Relaxed point defects in Ag2HgSiS4 (Pmn21)

Each is one defect in a periodic cell, named by the atoms that it adds and removes. Nearby atoms may have rearranged, and its site needn't be the most stable one. Unless it was free, the lattice is the bulk crystal's, which may come from another functional.

Hg in place of one Ag atom (Ag11Hg7S24Si6, charge +1), relaxed in r2SCAN+rVV10:
48
Lattice="0 7.0034 -6.6144 7.5963 0 -6.6144 -7.5963 -7.0034 -6.6144" pbc="T T T"
S -0.009 -2.108 -17.834
S 2.049 1.17 -17.337
Ag -2.071 -1.267 -16.505
S 3.758 2.114 -14.547
S -0.071 -4.243 -14.137
S -1.668 -1.177 -14.053
S -0.003 2.779 -14.098
S 1.757 -1.222 -14.047
Hg -3.678 -2.615 -13.392
Hg 3.848 4.396 -13.432
Si 0.04 -2.255 -13.338
Ag -1.751 1.231 -13.16
Ag 1.733 1.197 -13.229
S 0.039 -2.133 -11.22
S -3.815 -2.799 -10.814
S 2.079 1.167 -10.757
S 3.793 4.203 -10.836
S -2.078 -5.846 -10.715
S -2.059 1.147 -10.712
S 5.51 1.147 -10.72
Si -3.806 -4.773 -10.058
Si -3.772 2.228 -10.057
Si 3.79 2.239 -10.058
Hg 0.038 2.609 -10.108
Hg -0.078 -4.343 -10.037
Ag -2.03 -1.287 -9.908
Ag -5.561 -1.247 -9.899
Ag 2.066 -1.201 -9.876
Ag 2.05 5.755 -9.926
S -3.748 -4.835 -7.902
S 3.704 2.157 -7.923
S -1.659 -1.132 -7.451
S -0.009 2.812 -7.507
S 1.754 -1.188 -7.409
S 5.888 -1.142 -7.439
S 1.75 5.811 -7.433
Hg -3.68 -2.511 -6.768
Si 0.032 -2.239 -6.729
Si -0.01 4.779 -6.733
Hg -5.821 -5.733 -6.626
Ag 1.681 1.211 -6.585
Ag -1.806 1.301 -6.578
Ag 5.667 1.261 -6.575
S -0.016 -2.128 -4.602
S -3.834 -2.811 -4.209
S 2.073 1.161 -4.102
Hg -0.014 2.587 -3.603
Ag -2.077 -1.28 -3.287

Si in place of one S atom (Ag12Hg6S23Si7, charge -2), loosely relaxed in r2SCAN+rVV10:
48
Lattice="0 7.0034 -6.6144 7.5963 0 -6.6144 -7.5963 -7.0034 -6.6144" pbc="T T T"
S 2.007 1.163 -17.33
Ag -2.068 -1.148 -16.53
S 3.549 2.218 -14.478
S -0.021 -4.229 -14.177
S -1.682 -1.199 -14.078
S 1.912 -1.386 -13.934
Si -0.154 2.798 -13.894
Ag 1.462 1.032 -13.481
Si 0.085 -2.247 -13.388
Hg 3.88 4.502 -13.434
Hg -3.736 -2.497 -13.251
Ag -1.256 0.909 -12.724
S -0.034 -2.215 -11.272
S 7.555 4.894 -11.258
S -2.157 -5.837 -10.953
S 2.087 1.231 -10.812
S 3.774 4.27 -10.845
S -3.917 -2.832 -10.727
S 5.488 1.205 -10.722
S -2.065 1.097 -10.356
Hg 0.038 2.744 -10.287
Si -3.887 -4.892 -10.129
Si 3.773 2.295 -10.081
Ag 2.005 -1.211 -10.037
Si -3.881 2.181 -10.003
Ag -5.664 -1.169 -9.778
Ag 2.101 5.86 -9.809
Hg -0.312 -4.328 -9.681
Ag -2.041 -1.501 -9.749
S -3.877 -5.258 -8.092
S 3.722 2.296 -7.96
S -0.114 2.875 -7.601
S 5.911 -1.11 -7.538
S 1.866 -1.044 -7.5
S -1.598 -0.924 -7.378
S 1.738 5.878 -7.365
Ag 5.721 1.312 -6.765
Ag 1.656 1.373 -6.763
Si 0.006 4.807 -6.774
Si 0.11 -2 -6.711
Ag -1.951 1.447 -6.592
Ag -5.815 -5.59 -6.531
Hg -2.534 -3.524 -6.491
S 0.039 -1.891 -4.534
S -3.883 -2.916 -4.336
S 1.967 1.164 -4.314
Hg 0.025 2.634 -3.497
Ag -2.253 -1.299 -3.392

Si in place of one S atom (Ag12Hg6S23Si7, charge -1, atomic moments summing to 0.6 μB), loosely relaxed in r2SCAN+rVV10:
48
Lattice="0 7.0034 -6.6144 7.5963 0 -6.6144 -7.5963 -7.0034 -6.6144" pbc="T T T"
S 2.023 1.14 -17.372
Ag -2.036 -1.134 -16.515
S 3.485 2.227 -14.496
S -0.049 -4.234 -14.167
S -1.659 -1.186 -14.059
S 1.924 -1.389 -13.956
Si -0.112 2.786 -13.963
Si 0.105 -2.254 -13.382
Ag 1.446 1.003 -13.382
Hg 3.904 4.485 -13.383
Hg -3.711 -2.515 -13.298
Ag -1.39 1.034 -12.84
S 0.013 -2.185 -11.265
S 7.556 4.878 -11.248
S -2.091 -5.812 -10.897
S 2.047 1.245 -10.795
S 3.791 4.274 -10.816
S -3.876 -2.801 -10.743
S 5.474 1.193 -10.734
S -2.082 1.117 -10.423
Hg 0.009 2.756 -10.206
Si -3.811 -4.837 -10.124
Si 3.763 2.29 -10.077
Ag 2.064 -1.202 -10.001
Si -3.89 2.193 -10.025
Hg -0.099 -4.328 -9.751
Ag -1.993 -1.453 -9.806
Ag -5.657 -1.192 -9.796
Ag 2.08 5.84 -9.837
S -3.864 -5.164 -8.032
S 3.706 2.263 -7.954
S 5.908 -1.128 -7.525
S 1.866 -1.043 -7.465
S -0.142 2.817 -7.55
S -1.637 -1.032 -7.374
S 1.733 5.829 -7.383
Si -0.005 4.777 -6.76
Hg -2.68 -3.37 -6.666
Si 0.141 -2.031 -6.693
Ag 5.693 1.29 -6.727
Ag 1.659 1.366 -6.681
Ag -5.893 -5.68 -6.579
Ag -2.045 1.401 -6.614
S 0.012 -1.907 -4.535
S -3.869 -2.908 -4.354
S 2.029 1.178 -4.224
Hg 0.013 2.622 -3.49
Ag -2.277 -1.281 -3.368

Si in place of one Ag atom (Ag11Hg6S24Si7, charge +3), loosely relaxed in r2SCAN+rVV10:
48
Lattice="0 7.0034 -6.6144 7.5963 0 -6.6144 -7.5963 -7.0034 -6.6144" pbc="T T T"
S -0.025 -2.012 -17.775
Ag -2.153 -1.333 -16.486
S 3.753 1.962 -14.704
S -1.605 -1.502 -14.06
S 1.786 -1.273 -14.136
S 0.183 -4.502 -13.992
S -0.099 2.738 -14.031
S -5.905 -0.766 -13.941
Hg 3.744 4.167 -13.427
Si 0.19 -2.382 -13.286
Ag -1.812 0.959 -13.279
Ag 1.736 1.185 -13.265
Hg -3.386 -3.037 -13.107
S 0.187 -2.127 -11.187
S -5.509 1.324 -11.157
S 5.448 1.144 -10.881
S -2.009 1.092 -10.803
S 2.086 1.115 -10.776
S 3.704 4.197 -10.829
S -2.2 -5.865 -10.574
S -3.9 -2.818 -10.647
Hg 0.058 2.556 -10.252
Si -3.687 2.238 -10.203
Si 3.773 2.231 -10.076
Si -3.978 -4.841 -9.978
Ag -5.599 -0.985 -10.024
Hg -0.442 -4.145 -9.904
Ag -1.983 -1.311 -9.945
Ag 2.16 -1.192 -9.772
Ag 2.038 5.755 -9.803
S 3.681 2.019 -7.934
S -3.936 -4.929 -7.698
S 0.221 3.139 -7.588
S -1.593 -1.058 -7.484
S 1.77 -1.234 -7.343
S 5.701 -1.12 -7.342
Ag -1.56 1.515 -6.778
Si -5.709 -5.693 -6.725
Si 0.019 -2.246 -6.687
Si -0.097 5.02 -6.676
Hg -3.622 -2.164 -6.565
Ag 1.514 1.19 -6.648
Ag 5.698 1.258 -6.499
S -0.021 -2.129 -4.564
S -3.706 -2.744 -4.136
S 1.958 1.125 -4.103
Hg -0.143 2.581 -4.004
Ag -1.946 -1.16 -3.191

Si in place of one Hg atom (Ag12Hg5S24Si7, charge +2), loosely relaxed in r2SCAN+rVV10:
48
Lattice="0 7.0034 -6.6144 7.5963 0 -6.6144 -7.5963 -7.0034 -6.6144" pbc="T T T"
S 1.721 1.368 -17.21
Ag -1.807 -1.32 -16.352
S 3.669 2.184 -14.499
S 0.033 -4.284 -14.264
S -1.686 -1.235 -13.848
S 1.737 -1.227 -13.812
Hg -3.855 -2.681 -13.39
Si 0.03 -2.404 -13.363
Ag -1.699 1.289 -13.268
Ag 1.558 1.28 -13.295
Hg 3.878 4.431 -13.268
S 0 -2.483 -11.069
S 5.531 1.115 -10.75
S -2.301 1.22 -10.806
S 2.096 1.243 -10.823
S -3.858 -2.703 -10.743
S 3.878 4.267 -10.711
S -1.738 -5.613 -10.589
Si -0.007 -4.381 -10.072
Si -3.715 -4.647 -9.959
Ag -2.006 -1.163 -9.989
Si 3.845 2.253 -10.036
Si -3.906 2.372 -9.987
Hg -0.029 2.502 -10.045
Ag 1.994 -1.099 -9.922
Ag 1.906 5.679 -9.948
Ag -5.75 -1.248 -9.693
S -3.828 -4.886 -7.854
S -0.033 -4.147 -7.889
S 3.858 2.075 -7.902
S -1.715 -1.097 -7.516
S 1.785 -1.141 -7.452
S -0.04 2.769 -7.508
S 5.89 -1.154 -7.43
S 1.74 5.815 -7.45
Si 0.025 -2.135 -6.887
Hg -3.627 -2.626 -6.756
Si 0.012 4.765 -6.755
Ag -1.901 1.32 -6.597
Ag 1.761 1.299 -6.61
Ag -5.98 -5.843 -6.513
Ag 5.939 1.235 -6.509
S -0.018 -2.306 -4.775
S 0.045 4.766 -4.616
S -3.859 -2.695 -4.176
S 2.385 1.08 -4.178
Hg 0.142 2.377 -3.749
Ag -1.921 -1.312 -3.303

Ag in place of one Hg atom (Ag25Hg11S48Si12, charge -1), relaxed in r2SCAN+rVV10:
96
Lattice="-7.5963 -7.0034 -6.6144 7.5963 -7.0034 -6.6144 0 -14.0068 6.6144" pbc="T T T"
S -0.008 -16.164 -11.209
S -2.078 -12.803 -10.716
S 2.086 -12.809 -10.716
Hg 0.016 -18.378 -10.02
Ag 0.013 -11.468 -10.041
Ag -2.018 -15.186 -9.903
Ag 2.008 -15.191 -9.903
S -3.824 -11.858 -7.912
S 3.816 -11.854 -7.913
S -0.004 -25.251 -7.492
S -0.013 -18.268 -7.458
S 0 -11.23 -7.516
S -1.71 -15.189 -7.422
S 1.725 -15.205 -7.419
S -5.863 -8.191 -7.402
S -1.712 -8.181 -7.405
S 1.728 -8.192 -7.404
S 5.88 -8.179 -7.405
Hg -3.765 -9.616 -6.75
Hg 3.81 -9.616 -6.752
Si 0.006 -23.248 -6.728
Hg -3.76 -16.605 -6.749
Hg 3.807 -16.607 -6.746
Si 0.004 -16.268 -6.738
Si 0.006 -9.29 -6.727
Ag -1.851 -19.809 -6.591
Ag 1.814 -19.815 -6.596
Ag -1.773 -12.766 -6.621
Ag 1.766 -12.779 -6.632
S -0.002 -23.251 -4.638
S -0.004 -16.202 -4.612
S -0.001 -9.158 -4.594
S -3.782 -16.772 -4.181
S 3.771 -16.768 -4.179
S -3.821 -9.775 -4.175
S 3.819 -9.773 -4.176
S -2.07 -19.844 -4.107
S 2.077 -19.846 -4.114
S -5.532 -12.818 -4.128
S -2.071 -12.827 -4.132
S 2.085 -12.827 -4.143
S 5.543 -12.814 -4.116
S -2.042 -5.808 -4.099
S 2.048 -5.804 -4.101
Si -3.79 -18.766 -3.442
Si 3.792 -18.762 -3.439
Hg 0.009 -18.436 -3.409
Si -3.796 -11.767 -3.45
Si 3.806 -11.764 -3.449
Hg 0.017 -11.397 -3.449
Si -3.8 -4.778 -3.435
Si 3.806 -4.773 -3.434
Hg 0.006 -4.392 -3.392
Ag -1.919 -22.288 -3.283
Ag 1.918 -22.291 -3.283
Ag -5.603 -15.23 -3.333
Ag -1.979 -15.224 -3.29
Ag 1.967 -15.214 -3.284
Ag 5.587 -15.228 -3.332
Ag -2.031 -8.223 -3.305
Ag 2.03 -8.217 -3.306
S -3.821 -18.827 -1.318
S 3.788 -18.83 -1.314
S -3.809 -11.839 -1.322
S 3.786 -11.837 -1.322
S 5.875 -15.197 -0.85
S -0.011 -11.274 -0.872
S -0.016 -18.27 -0.84
S -5.861 -15.205 -0.848
S -1.726 -15.217 -0.812
S 1.737 -15.229 -0.806
S -1.715 -8.204 -0.829
S 1.729 -8.218 -0.826
S -0.009 -4.237 -0.832
Hg -3.807 -16.621 -0.061
Hg 3.851 -16.623 -0.06
Si 0.002 -16.27 -0.127
Si 0.004 -9.278 -0.145
Si 0.005 -2.242 -0.106
Ag -5.795 -19.788 0.046
Ag -1.873 -19.781 0.031
Ag 1.817 -19.795 0.029
Ag 5.767 -19.772 0.044
Ag -1.835 -12.816 0.001
Ag 1.801 -12.826 -0.015
Ag -1.808 -5.811 0.019
Ag 1.779 -5.823 0.003
S -0.011 -16.183 1.999
S -0.01 -9.184 1.978
S -3.764 -16.763 2.486
S 3.76 -16.758 2.488
S -2.073 -12.805 2.483
S 2.081 -12.814 2.471
Hg 0.016 -11.403 3.203
Ag -1.958 -15.192 3.345
Ag 1.939 -15.196 3.345
